Relaxed point defects in YNiBi (F-43m)

Each is one defect in a periodic cell, named by the atoms that it adds and removes. Nearby atoms may have rearranged, and its site needn't be the most stable one. Unless it was free, the lattice is the bulk crystal's, which may come from another functional.

One Bi vacancy (Bi15Ni16Y16, charge -1, atomic moments summing to 1.3 μB), relaxed in r2SCAN:
47
Lattice="-6.4495 6.4495 -6.4495 6.4495 6.4495 -6.4495 -6.4495 -6.4495 -6.4495" pbc="T T T"
Ni -8.091 1.634 -14.496
Ni -4.824 4.862 -14.538
Y -6.494 0.036 -12.867
Bi -3.253 0.026 -12.878
Bi -6.452 3.239 -12.905
Y -3.23 3.234 -12.902
Bi -0.015 3.204 -12.912
Y 0.025 6.418 -12.872
Bi -3.213 6.456 -12.907
Bi -0.003 9.661 -12.897
Y -9.687 3.201 -12.764
Ni -11.38 1.503 -11.399
Ni -7.955 4.93 -11.384
Ni -8.09 -1.593 -11.268
Ni -4.857 1.638 -11.265
Ni -1.581 4.815 -11.27
Ni 1.624 8.034 -11.271
Bi -6.452 -0.002 -9.663
Y -3.23 0.001 -9.667
Bi -0.015 -0.01 -9.698
Y -9.686 0.136 -9.7
Y -6.502 3.225 -9.678
Bi -3.187 3.226 -9.677
Y 0.209 3.224 -9.679
Y 3.214 6.311 -9.655
Y -3.229 6.447 -9.689
Bi -0.012 6.46 -9.656
Y 0.001 9.674 -9.679
Bi 3.219 9.674 -9.678
Ni -1.58 1.634 -8.088
Ni -4.855 4.81 -8.092
Ni 4.808 8.04 -8.089
Ni -4.825 -1.634 -8.039
Ni -7.955 1.518 -7.972
Ni 1.52 4.943 -7.96
Y 3.213 3.247 -6.59
Y 0.025 0.03 -6.486
Y -3.228 3.214 -6.455
Bi -3.25 6.425 -6.477
Y 6.405 6.411 -6.491
Bi -3.211 -0.004 -6.447
Bi -0.013 3.248 -6.442
Ni 1.623 1.632 -4.868
Ni 4.807 4.814 -4.862
Bi -0.002 0.004 -3.242
Y 0.002 3.224 -3.228
Bi 3.217 3.225 -3.227

One interstitial Ni atom (Bi16Ni17Y16, charge +2, atomic moments summing to 2.1 μB), relaxed in r2SCAN:
49
Lattice="-6.4495 6.4495 -6.4495 6.4495 6.4495 -6.4495 -6.4495 -6.4495 -6.4495" pbc="T T T"
Bi -6.433 6.428 -16.105
Ni -4.844 4.836 -14.52
Ni -1.609 1.613 -14.446
Y -3.28 3.273 -12.955
Y -6.449 0.007 -12.893
Y -9.674 3.214 -12.894
Bi -6.462 3.227 -12.903
Bi -3.231 6.458 -12.905
Y -0.006 6.451 -12.895
Y -3.217 9.67 -12.896
Ni -1.609 -1.545 -11.287
Ni -4.774 1.604 -11.295
Ni -1.598 1.625 -11.274
Ni 1.541 1.61 -11.289
Ni -8.061 4.836 -11.291
Ni -1.612 4.758 -11.286
Ni -4.835 8.061 -11.292
Y -9.674 0.007 -9.686
Bi -6.462 -0.002 -9.673
Bi -9.66 3.229 -9.672
Y -6.447 3.213 -9.686
Bi -3.237 3.246 -9.654
Bi -6.442 6.445 -9.687
Y -3.217 6.453 -9.683
Bi 0.009 6.459 -9.672
Bi -3.231 9.664 -9.669
Y -0.006 9.665 -9.681
Y -3.28 -0.056 -9.627
Y 0.062 3.279 -9.622
Ni -4.844 -1.62 -8.064
Ni -8.062 1.609 -8.063
Ni -1.613 1.613 -8.142
Ni -4.829 4.831 -8.069
Ni 1.62 4.839 -8.061
Ni -1.613 8.057 -8.065
Bi -6.434 -3.204 -6.472
Bi -6.443 3.213 -6.455
Y -6.396 6.393 -6.507
Bi -3.215 6.445 -6.454
Bi 3.211 6.432 -6.468
Bi -3.23 -0.006 -6.441
Y -0.006 0.005 -6.449
Y -3.217 3.217 -6.447
Bi 0.009 3.228 -6.441
Ni -4.835 1.609 -4.839
Ni -1.612 4.835 -4.842
Y -3.217 0.003 -3.23
Bi -3.231 3.231 -3.236
Y -0.006 3.219 -3.234

One interstitial Ni atom (Bi16Ni17Y16, charge +3, atomic moments summing to 2.8 μB), relaxed in r2SCAN:
49
Lattice="-6.4495 6.4495 -6.4495 6.4495 6.4495 -6.4495 -6.4495 -6.4495 -6.4495" pbc="T T T"
Bi -6.439 6.429 -16.106
Ni -4.846 4.839 -14.521
Ni -1.609 1.613 -14.444
Y -3.287 3.277 -12.958
Y -6.448 0.006 -12.893
Y -9.677 3.214 -12.893
Bi -6.466 3.226 -12.906
Bi -3.23 6.459 -12.907
Y -0.007 6.452 -12.892
Y -3.217 9.669 -12.894
Ni -1.609 -1.544 -11.287
Ni -4.775 1.605 -11.295
Ni -1.599 1.627 -11.273
Ni 1.54 1.612 -11.288
Ni -8.061 4.834 -11.291
Ni -1.613 4.756 -11.285
Ni -4.835 8.062 -11.291
Y -9.677 0.007 -9.686
Bi -6.466 -0.005 -9.674
Bi -9.653 3.229 -9.672
Y -6.446 3.213 -9.687
Bi -3.232 3.241 -9.658
Bi -6.44 6.443 -9.692
Y -3.217 6.457 -9.684
Bi 0.009 6.459 -9.672
Bi -3.231 9.662 -9.67
Y -0.007 9.664 -9.682
Y -3.287 -0.058 -9.622
Y 0.067 3.283 -9.617
Ni -4.846 -1.621 -8.061
Ni -8.061 1.609 -8.066
Ni -1.614 1.615 -8.143
Ni -4.826 4.831 -8.07
Ni 1.623 4.842 -8.058
Ni -1.613 8.058 -8.062
Bi -6.439 -3.207 -6.471
Bi -6.441 3.209 -6.457
Y -6.389 6.39 -6.509
Bi -3.207 6.444 -6.455
Bi 3.22 6.431 -6.469
Bi -3.23 -0.007 -6.44
Y -0.007 0.008 -6.448
Y -3.217 3.217 -6.443
Bi 0.009 3.227 -6.44
Ni -4.836 1.61 -4.839
Ni -1.613 4.838 -4.842
Y -3.217 0.005 -3.231
Bi -3.231 3.23 -3.238
Y -0.007 3.218 -3.236

Y in place of one Bi atom (Bi15Ni16Y17, charge +2, atomic moments summing to 1.4 μB), loosely relaxed in r2SCAN:
48
Lattice="-6.4495 6.4495 -6.4495 6.4495 6.4495 -6.4495 -6.4495 -6.4495 -6.4495" pbc="T T T"
Ni -8.035 4.858 -17.728
Bi -6.436 6.458 -16.083
Ni -1.662 8.1 -14.559
Ni -4.849 4.825 -14.504
Y -9.66 3.227 -13.016
Y -12.875 0.019 -12.882
Bi -9.637 0.006 -12.895
Bi -6.443 3.196 -12.905
Y -3.228 3.226 -12.897
Y -6.464 6.423 -12.878
Bi -3.254 6.455 -12.906
Y -3.208 9.671 -12.799
Ni -4.837 1.6 -11.302
Ni -1.629 4.855 -11.311
Y -9.66 -0.112 -9.674
Bi -6.443 -0.005 -9.706
Y -3.229 0.004 -9.674
Y -6.393 3.225 -9.675
Bi -3.247 3.224 -9.677
Y -0.167 3.225 -9.676
Y 3.179 3.221 -9.685
Y -3.227 6.445 -9.68
Bi 0.014 6.441 -9.721
Bi -6.441 6.454 -9.653
Bi -3.212 9.674 -9.681
Y 0.001 9.673 -9.676
Ni -4.849 -1.602 -8.077
Ni -4.835 4.848 -8.052
Ni 1.645 4.797 -8.106
Ni -1.586 8.038 -8.078
Ni -8.035 -4.827 -8.043
Ni -1.629 1.591 -8.046
Y -6.464 0.024 -6.478
Y -3.227 3.22 -6.457
Bi 0.014 3.18 -6.46
Y 0.028 6.426 -6.476
Bi 3.256 6.441 -6.459
Bi -6.436 -3.181 -6.443
Bi -3.253 -0.004 -6.446
Bi -6.442 3.25 -6.446
Ni -4.849 1.62 -4.851
Ni -1.586 4.823 -4.864
Ni -4.804 -4.803 -4.807
Ni -1.663 -1.656 -4.803
Ni 1.601 1.601 -4.832
Y -3.209 0.105 -3.23
Bi -3.212 3.223 -3.227
Y 0.001 3.224 -3.228

Y in place of one Bi atom (Bi15Ni16Y17, charge -2), loosely relaxed in r2SCAN:
48
Lattice="-6.4495 6.4495 -6.4495 6.4495 6.4495 -6.4495 -6.4495 -6.4495 -6.4495" pbc="T T T"
Ni -8.058 4.833 -17.722
Ni -4.817 8.08 -17.699
Bi -3.235 3.216 -16.114
Y -3.235 6.412 -16.114
Ni -1.61 1.607 -14.496
Ni -4.859 4.821 -14.496
Ni -1.654 8.083 -14.534
Y -6.473 0.001 -12.88
Bi -3.243 0 -12.881
Bi -6.447 3.219 -12.897
Y -3.234 3.216 -12.891
Bi -0.023 3.211 -12.9
Y -6.446 6.449 -12.902
Bi -3.227 6.433 -12.88
Y 0.002 6.43 -12.882
Bi 0.003 9.658 -12.881
Ni -4.849 1.599 -11.281
Ni -1.62 4.83 -11.281
Ni 1.589 8.056 -11.284
Ni -8.101 4.795 -11.247
Bi -6.447 -0.014 -9.66
Y -3.234 -0.01 -9.665
Bi -0.022 -0.018 -9.668
Y -6.443 3.215 -9.665
Bi -3.233 3.216 -9.664
Y -0.022 3.217 -9.665
Y 3.21 3.215 -9.668
Y -3.233 6.44 -9.666
Bi -0.021 6.45 -9.658
Bi -6.446 6.45 -9.67
Y 3.214 6.459 -9.664
Y -0.01 9.664 -9.666
Ni -4.86 -1.616 -8.06
Ni 1.629 4.797 -8.082
Ni -1.61 8.047 -8.06
Ni -1.619 1.599 -8.05
Ni -4.848 4.83 -8.05
Y -3.235 -3.233 -6.466
Y 6.427 6.428 -6.452
Bi -3.226 0.001 -6.448
Y -3.233 3.216 -6.44
Bi -0.021 3.222 -6.431
Y 3.214 3.216 -6.417
Bi -3.239 6.433 -6.449
Ni 1.589 1.596 -4.824
Ni -1.61 4.821 -4.833
Y -0.01 3.216 -3.217
Bi 3.214 3.217 -3.217

Y in place of one Bi atom (Bi15Ni16Y17, charge +1, atomic moments summing to 0.7 μB), loosely relaxed in r2SCAN:
48
Lattice="-6.4495 6.4495 -6.4495 6.4495 6.4495 -6.4495 -6.4495 -6.4495 -6.4495" pbc="T T T"
Ni -8.035 4.854 -17.73
Bi -6.438 6.454 -16.095
Ni -1.666 8.1 -14.56
Ni -4.846 4.827 -14.507
Y -9.658 3.228 -12.985
Y -12.887 0.002 -12.899
Bi -9.649 0.002 -12.898
Bi -6.442 3.211 -12.905
Y -3.23 3.227 -12.9
Y -6.451 6.434 -12.889
Bi -3.238 6.45 -12.901
Y -3.205 9.667 -12.836
Ni -4.845 1.601 -11.3
Ni -1.62 4.853 -11.308
Y -9.657 -0.075 -9.671
Bi -6.442 -0.006 -9.69
Y -3.23 0.001 -9.674
Y -6.396 3.223 -9.673
Bi -3.248 3.226 -9.675
Y -0.17 3.224 -9.675
Y 3.17 3.223 -9.687
Y -3.228 6.447 -9.681
Bi 0.013 6.445 -9.71
Bi -6.44 6.455 -9.668
Bi -3.21 9.675 -9.683
Y 0.005 9.673 -9.677
Ni -4.846 -1.606 -8.075
Ni -4.843 4.848 -8.054
Ni 1.636 4.807 -8.096
Ni -1.586 8.042 -8.076
Ni -8.035 -4.829 -8.047
Ni -1.62 1.592 -8.047
Y -6.452 0.013 -6.468
Y -3.228 3.22 -6.454
Bi 0.013 3.191 -6.455
Y 0.016 6.442 -6.459
Bi 3.246 6.445 -6.455
Bi -6.438 -3.193 -6.446
Bi -3.238 -0.002 -6.45
Bi -6.44 3.232 -6.445
Ni -1.586 4.826 -4.859
Ni -4.814 -4.812 -4.817
Ni -1.665 -1.656 -4.805
Ni -4.845 1.618 -4.848
Ni 1.604 1.604 -4.834
Y -3.206 0.073 -3.231
Bi -3.21 3.224 -3.226
Y 0.004 3.223 -3.228

Ni in place of one Y atom (Bi16Ni17Y15, charge +1, atomic moments summing to 3.9 μB), relaxed in r2SCAN:
48
Lattice="-6.4495 6.4495 -6.4495 6.4495 6.4495 -6.4495 -6.4495 -6.4495 -6.4495" pbc="T T T"
Ni -4.838 4.818 -14.534
Ni -1.629 8.058 -14.524
Ni -0.154 0.016 -12.88
Y -9.681 3.199 -12.915
Bi -6.459 3.216 -12.907
Y -3.236 3.209 -12.901
Bi -0.012 3.153 -12.902
Bi -3.235 6.44 -12.909
Y -0.01 6.439 -12.903
Y -3.228 9.666 -12.917
Ni -11.417 1.466 -11.428
Ni -4.848 1.606 -11.289
Ni -1.631 4.809 -11.29
Ni -4.837 8.054 -11.285
Y -9.681 -0.02 -9.696
Bi -6.46 -0.011 -9.68
Y -3.235 -0.006 -9.685
Bi -0.012 -0.007 -9.74
Y -6.477 3.217 -9.679
Bi -3.252 3.223 -9.671
Y -0.02 3.21 -9.684
Bi 3.201 3.204 -9.691
Y -3.233 6.448 -9.672
Bi -0.004 6.439 -9.681
Bi -3.218 9.67 -9.692
Y 0.003 9.665 -9.688
Bi -6.449 6.436 -9.627
Ni -4.839 -1.639 -8.076
Ni -1.632 1.605 -8.085
Ni 1.604 4.82 -8.076
Ni -1.619 8.054 -8.076
Ni -4.961 4.943 -7.953
Ni 4.939 7.925 -7.944
Bi -3.235 -0.014 -6.455
Y -0.009 -0.009 -6.456
Bi -0.003 3.214 -6.458
Bi -6.45 3.27 -6.46
Bi -3.289 6.433 -6.462
Y -0.014 6.436 -6.459
Bi 3.253 6.439 -6.456
Y -3.232 3.224 -6.448
Ni 4.94 4.953 -4.969
Ni -1.629 -1.629 -4.837
Ni -4.838 1.61 -4.841
Ni -1.618 4.819 -4.84
Y -3.228 -0.021 -3.23
Bi -3.218 3.203 -3.224
Y 0.003 3.206 -3.231

Ni in place of one Y atom (Bi16Ni17Y15, charge -1, atomic moments summing to 1.9 μB), relaxed in r2SCAN:
48
Lattice="-6.4495 6.4495 -6.4495 6.4495 6.4495 -6.4495 -6.4495 -6.4495 -6.4495" pbc="T T T"
Bi -6.431 6.467 -16.246
Bi -9.657 3.238 -16.134
Y -6.442 3.254 -16.11
Ni -8.067 1.612 -14.509
Ni -4.828 4.834 -14.512
Ni -1.605 8.047 -14.497
Bi -9.808 0.016 -12.879
Y -6.491 0.003 -12.892
Bi -3.226 0.016 -12.878
Bi 0.018 3.099 -12.878
Y -9.672 3.218 -12.895
Bi -6.439 3.226 -12.889
Y -3.194 3.233 -12.889
Y 0.003 6.406 -12.891
Bi -3.223 6.453 -12.886
Bi 0.012 9.67 -12.883
Ni -8.066 -1.615 -11.283
Ni -4.841 1.638 -11.257
Ni -1.615 4.83 -11.276
Ni 1.636 8.061 -11.259
Ni -11.233 1.66 -11.235
Bi -9.656 -3.239 -9.657
Y -9.672 0 -9.677
Bi -6.439 0.005 -9.668
Y -3.194 0.006 -9.662
Y -6.479 3.245 -9.65
Bi -3.242 3.243 -9.652
Y -0.003 3.226 -9.67
Bi 3.215 3.22 -9.675
Y 3.243 6.425 -9.652
Bi 0.004 6.461 -9.665
Y -6.442 -3.215 -9.64
Y -3.215 6.456 -9.644
Ni -4.828 -1.617 -8.06
Ni -1.615 1.619 -8.064
Ni -4.927 4.876 -8.02
Ni 1.597 4.851 -8.044
Ni 4.874 7.977 -8.019
Ni 5.743 5.745 -7.151
Y 0.003 0.004 -6.489
Y 3.243 3.243 -6.47
Bi -3.223 0.01 -6.441
Bi 0.004 3.23 -6.434
Y -3.215 3.252 -6.44
Ni 4.873 4.875 -4.918
Ni -1.604 -1.602 -4.848
Ni 1.636 1.637 -4.834
Bi 0.012 0.013 -3.226

Ni in place of one Y atom (Bi16Ni17Y15, charge -2, atomic moments summing to 1 μB), relaxed in r2SCAN:
48
Lattice="-6.4495 6.4495 -6.4495 6.4495 6.4495 -6.4495 -6.4495 -6.4495 -6.4495" pbc="T T T"
Bi -6.438 6.459 -16.253
Bi -3.211 3.212 -16.105
Y -6.444 3.254 -16.105
Ni -8.064 1.615 -14.505
Ni -4.832 4.838 -14.508
Ni -1.606 8.04 -14.5
Bi -9.809 0.017 -12.879
Y -6.482 0.007 -12.888
Bi -3.191 0.014 -12.884
Bi 0.011 3.091 -12.885
Y -9.676 3.219 -12.894
Bi -6.441 3.231 -12.877
Y -3.199 3.221 -12.89
Y 0.008 6.412 -12.889
Y -6.442 6.455 -12.931
Bi -3.22 6.453 -12.885
Y -3.195 9.701 -12.921
Bi 0.007 9.675 -12.856
Ni -8.064 -1.61 -11.28
Ni -4.841 1.638 -11.258
Ni -1.611 4.831 -11.278
Ni 1.64 8.058 -11.253
Ni 1.666 1.667 -11.227
Bi -3.211 -3.209 -9.683
Y -9.675 0.001 -9.675
Bi -6.44 0.018 -9.665
Y -3.199 0.006 -9.676
Bi -3.241 3.243 -9.653
Y -0.001 3.223 -9.673
Bi 3.217 3.219 -9.674
Bi 0.005 6.462 -9.663
Y -6.443 -3.21 -9.642
Y -6.476 3.273 -9.622
Y 3.252 6.424 -9.645
Y -3.221 6.451 -9.64
Ni -4.832 -1.613 -8.057
Ni -1.611 1.617 -8.064
Ni 4.831 8.004 -8.052
Ni -4.863 4.846 -8.05
Ni 1.594 4.856 -8.04
Ni -7.166 5.687 -7.203
Bi -3.22 0.01 -6.443
Bi 0.006 3.232 -6.433
Y -3.22 3.255 -6.444
Ni -1.607 -1.605 -4.854
Ni 4.831 4.845 -4.89
Ni 1.64 1.642 -4.837
Bi 0.005 0.04 -3.218

Ni in place of one Bi atom (Bi15Ni17Y16, charge -1, atomic moments summing to 1.6 μB), loosely relaxed in r2SCAN:
48
Lattice="-6.4495 6.4495 -6.4495 6.4495 6.4495 -6.4495 -6.4495 -6.4495 -6.4495" pbc="T T T"
Bi -6.454 6.442 -16.126
Ni -3.243 9.648 -16.135
Ni -8.066 1.616 -14.497
Ni -4.838 4.853 -14.515
Bi -3.226 0.007 -12.894
Bi -6.446 3.218 -12.902
Y -3.223 3.222 -12.909
Y -0.006 6.442 -12.902
Bi -3.237 6.453 -12.904
Y -9.671 3.208 -12.739
Ni -8.063 -1.602 -11.292
Ni -4.848 1.619 -11.283
Ni 1.614 1.622 -11.263
Ni -1.604 4.83 -11.288
Ni -8.038 4.851 -11.293
Ni -1.616 11.28 -11.311
Bi -6.442 -0.005 -9.681
Y -3.224 -0.008 -9.681
Y -9.666 0.132 -9.696
Y -6.564 3.221 -9.677
Bi -3.225 3.224 -9.677
Y 0.136 3.227 -9.679
Y 3.225 6.319 -9.663
Bi -6.442 6.452 -9.669
Y -3.222 6.452 -9.677
Bi -0.005 6.457 -9.676
Y -0.002 9.672 -9.68
Ni -8.048 1.606 -8.076
Ni -1.603 1.615 -8.07
Ni -4.847 4.826 -8.073
Ni 1.597 4.845 -8.072
Ni -4.835 -1.621 -8.043
Y 3.23 3.242 -6.621
Bi -6.452 -3.228 -6.456
Bi -3.239 -0.004 -6.45
Y -0.006 0.003 -6.456
Bi -6.444 3.226 -6.452
Y -6.449 6.444 -6.453
Bi -3.224 6.442 -6.461
Y -0.003 6.452 -6.452
Y -3.223 3.225 -6.448
Bi 0 3.227 -6.45
Ni 1.613 1.616 -4.866
Ni -4.839 1.591 -4.842
Bi -3.226 3.222 -3.228
Y 0.005 3.223 -3.228
Bi 3.224 3.224 -3.228
Ni -1.613 1.594 -1.615

Ni in place of one Bi atom (Bi15Ni17Y16, charge -3, atomic moments summing to 1.7 μB), loosely relaxed in r2SCAN:
48
Lattice="-6.4495 6.4495 -6.4495 6.4495 6.4495 -6.4495 -6.4495 -6.4495 -6.4495" pbc="T T T"
Y -3.232 6.618 -16.114
Ni -8.067 1.614 -14.506
Ni -4.833 4.845 -14.517
Y -6.473 0.02 -12.883
Bi -3.246 0.015 -12.887
Bi -6.446 3.236 -12.901
Y -3.222 3.223 -12.908
Bi -3.205 6.447 -12.891
Y -6.429 6.467 -12.924
Bi 0.008 9.65 -12.889
Ni -8.068 -1.604 -11.285
Ni -4.85 1.623 -11.278
Ni 1.61 1.638 -11.265
Ni -8.037 4.826 -11.297
Ni -1.603 4.832 -11.284
Ni -1.615 11.283 -11.313
Bi -6.444 -0.003 -9.664
Y -3.222 -0.004 -9.678
Bi -0.007 -0.006 -9.7
Ni -9.686 3.181 -9.722
Y -6.623 3.243 -9.657
Bi -3.226 3.229 -9.674
Y 0.158 3.23 -9.67
Y -3.227 6.453 -9.677
Bi -0.003 6.46 -9.662
Y 0.003 9.676 -9.678
Ni -4.835 -1.613 -8.057
Ni -8.036 1.602 -8.073
Ni -1.603 1.617 -8.071
Ni -4.847 4.833 -8.069
Ni 1.569 4.852 -8.051
Y 3.239 3.243 -6.693
Bi -6.454 -3.245 -6.455
Bi -3.205 0.011 -6.453
Bi -3.246 6.446 -6.454
Y -6.429 -0.022 -6.436
Y -3.226 3.224 -6.447
Bi -0.001 3.239 -6.443
Y -3.231 -3.214 -6.289
Ni 1.62 1.619 -4.865
Ni -4.828 1.586 -4.83
Bi 0.011 0.013 -3.252
Y -3.209 -0.238 -3.208
Bi -3.223 3.208 -3.224
Y 0 3.222 -3.224
Bi 3.227 3.228 -3.246
Ni -1.616 1.589 -1.621
Y -0.018 -0.018 -0.021

Bi in place of one Ni atom (Bi37Ni35Y36, charge +4, atomic moments summing to 0.9 μB), relaxed in r2SCAN:
108
Lattice="0 -6.4495 12.8989 12.8989 0 6.4495 -6.4495 12.8989 0" pbc="T T T"
Bi 1.631 1.607 1.616
Ni -1.614 4.834 1.591
Y -3.226 6.426 3.211
Bi -0.002 6.494 3.223
Bi -3.227 9.622 3.209
Y 0.006 9.701 3.234
Bi -0.206 -0.21 3.416
Y 3.367 -0.134 3.368
Y -0.135 3.357 3.358
Bi 3.424 3.432 3.432
Ni 1.598 -1.612 4.828
Ni -1.617 1.582 4.84
Ni 4.833 1.641 4.845
Ni 1.626 4.845 4.844
Ni -1.607 8.064 4.823
Ni 4.842 8.078 4.844
Ni 1.614 11.305 4.841
Bi 9.624 -0.006 6.448
Bi -3.218 6.434 6.402
Bi 6.448 9.621 6.441
Y -3.215 9.669 6.423
Bi -0.006 9.675 6.442
Y 3.218 9.675 6.45
Y 0.001 0.004 6.53
Bi 3.209 -0.004 6.499
Y 6.425 -0.005 6.456
Bi -0.008 3.218 6.494
Y 3.203 3.225 6.545
Bi 6.415 3.223 6.458
Y 9.588 3.206 6.452
Y 6.443 6.431 6.452
Y 0.001 6.461 6.45
Bi 3.227 6.456 6.461
Ni -1.606 4.834 8.048
Ni -4.823 8.064 8.014
Ni 4.824 -1.613 8.063
Ni 1.605 1.612 8.108
Ni 8.015 1.602 8.063
Ni 4.826 4.833 8.074
Ni 8.064 8.022 8.054
Ni 1.61 8.066 8.056
Ni 4.835 11.283 8.079
Y 0.021 -3.227 9.587
Bi 3.224 -3.232 9.624
Y -3.22 6.451 9.577
Bi -0.017 0.002 9.701
Y 3.213 0.004 9.699
Bi 6.403 -0.015 9.682
Y 9.58 -0.007 9.67
Bi -3.22 3.215 9.663
Y -0.001 3.231 9.696
Bi 3.214 3.224 9.717
Y 6.42 3.209 9.684
Bi 9.62 3.202 9.666
Bi 0.008 6.438 9.662
Y 3.224 6.45 9.675
Bi 6.445 6.404 9.664
Y 6.456 9.583 9.656
Y 0.001 9.67 9.663
Bi 3.215 9.658 9.675
Ni 1.598 -1.606 11.297
Ni 8.05 -1.619 11.289
Ni -1.615 1.615 11.289
Ni 4.826 1.612 11.306
Ni -4.816 4.842 11.283
Ni 1.624 4.848 11.293
Ni 8.065 4.82 11.273
Ni -1.605 8.039 11.28
Ni 4.846 8.05 11.274
Bi -0.205 -3.025 12.694
Bi -3.026 6.249 12.693
Y 3.365 -3.083 12.764
Bi 6.497 -3.225 12.9
Y 9.698 -3.226 12.889
Y 6.45 0.009 12.905
Bi 9.66 -0.017 12.903
Y 0.005 0.087 12.918
Bi 3.218 0.05 12.916
Y -3.228 3.141 12.901
Bi 6.449 3.219 12.898
Y 9.667 3.217 12.898
Bi 0.005 3.254 12.899
Y 3.237 3.255 12.918
Y 6.47 6.438 12.868
Y 0.093 6.469 12.903
Bi 3.267 6.453 12.893
Bi 6.449 9.66 12.864
Ni 8.109 -4.829 14.513
Ni 4.843 -1.601 14.54
Ni 11.29 -1.61 14.508
Ni 8.059 1.615 14.511
Ni 1.614 1.662 14.525
Ni -1.609 4.848 14.491
Ni 4.859 4.851 14.512
Bi 6.497 -6.437 16.122
Y 6.536 -3.222 16.12
Bi 9.702 -3.214 16.115
Bi 6.457 0.009 16.133
Y 9.671 0.004 16.116
Y 3.224 0.096 16.133
Y 6.456 3.224 16.117
Bi 3.232 3.266 16.131
Bi 6.463 6.448 16.069
Y 3.252 6.461 16.12
Ni 11.296 -4.815 17.731
Ni 8.06 -1.611 17.735
Y 6.32 6.317 19.215
Bi 9.664 -0.032 19.331

Ni in place of one Y atom (Bi36Ni37Y35, charge +3), relaxed in r2SCAN:
108
Lattice="0 -6.4495 12.8989 12.8989 0 6.4495 -6.4495 12.8989 0" pbc="T T T"
Bi -3.218 6.445 0.001
Ni 1.452 1.421 1.442
Ni -1.599 4.823 1.611
Bi 0.007 -0.001 3.201
Y 3.217 -0.013 3.208
Y -0.003 3.199 3.205
Bi 3.234 3.226 3.227
Y -3.214 6.446 3.227
Bi 0.008 6.44 3.226
Bi -3.21 9.67 3.234
Y 0.01 9.669 3.225
Ni 1.621 -1.607 4.827
Ni -1.6 1.6 4.828
Ni 4.833 1.618 4.819
Ni 1.623 4.819 4.822
Ni -1.599 8.056 4.845
Ni 4.851 8.071 4.832
Ni 1.633 11.289 4.839
Y 0.007 -0.009 6.446
Bi 3.236 0.002 6.444
Y 6.46 0 6.442
Bi 9.714 -0.008 6.443
Y -3.225 3.226 6.445
Bi 0.006 3.222 6.449
Bi 6.456 3.229 6.446
Bi 3.241 6.453 6.44
Y 6.463 6.451 6.449
Bi -6.438 9.673 6.447
Bi 0.013 9.673 6.444
Y 3.254 9.684 6.425
Bi 6.453 9.706 6.447
Y 3.229 3.219 6.457
Y 9.703 3.203 6.454
Bi -3.22 6.447 6.453
Y 0.009 6.441 6.451
Y -3.215 9.671 6.452
Ni 5.03 11.467 7.885
Ni 8.083 1.603 8.049
Ni 4.849 -1.613 8.061
Ni 1.615 1.611 8.061
Ni -1.625 4.825 8.081
Ni 4.848 4.841 8.058
Ni -4.834 8.054 8.076
Ni 1.64 8.074 8.058
Ni 8.072 8.074 8.058
Y 9.703 0.015 9.649
Y 6.485 9.685 9.65
Y 0.018 -3.246 9.695
Bi 3.235 -3.218 9.667
Bi 0.002 -0.004 9.667
Y 3.232 0 9.673
Bi 6.462 0.002 9.667
Bi -3.223 3.231 9.682
Y 0.011 3.227 9.683
Bi 3.233 3.222 9.672
Y 6.459 3.22 9.67
Bi 9.673 3.228 9.671
Y 3.24 6.443 9.664
Y -3.237 6.466 9.696
Bi 0.011 6.456 9.674
Bi 6.458 6.455 9.672
Y 0.013 9.675 9.662
Bi 3.248 9.688 9.654
Ni 1.615 -1.623 11.292
Ni 8.089 -1.623 11.267
Ni -1.629 1.628 11.281
Ni 4.848 1.61 11.285
Ni 1.621 4.839 11.284
Ni 8.07 4.838 11.286
Ni -1.612 8.056 11.291
Ni 4.846 8.087 11.266
Ni -5.021 5.034 11.489
Ni -0.011 -6.407 12.899
Bi 0.004 -3.264 12.897
Y 3.212 -3.248 12.888
Bi 6.463 -3.225 12.896
Y 9.693 -3.228 12.892
Y 0.005 -0.012 12.898
Bi 3.232 -0.007 12.897
Y 6.459 -0.005 12.894
Bi 9.679 0.003 12.901
Y -3.238 3.235 12.922
Bi -0.001 3.22 12.898
Y 3.231 3.22 12.892
Bi 6.454 3.224 12.9
Y 0.006 6.442 12.899
Y 6.457 6.449 12.896
Bi -3.238 6.454 12.901
Bi 3.23 6.451 12.893
Ni 8.085 -4.836 14.52
Ni 4.833 -1.633 14.511
Ni 11.292 -1.63 14.524
Ni 1.617 1.607 14.508
Ni 8.072 1.624 14.528
Ni -1.616 4.841 14.511
Ni 4.85 4.843 14.519
Y 6.465 -3.236 16.12
Bi 9.689 -3.239 16.127
Y 3.227 -0.003 16.113
Bi 6.456 0 16.12
Y 9.678 -0.015 16.134
Bi 3.228 3.221 16.112
Y 6.443 3.238 16.141
Bi 0.006 6.447 16.119
Y 3.25 6.433 16.134
Bi 6.456 6.444 16.151
Ni 8.081 -1.626 17.733
Ni 11.455 -5.018 17.89
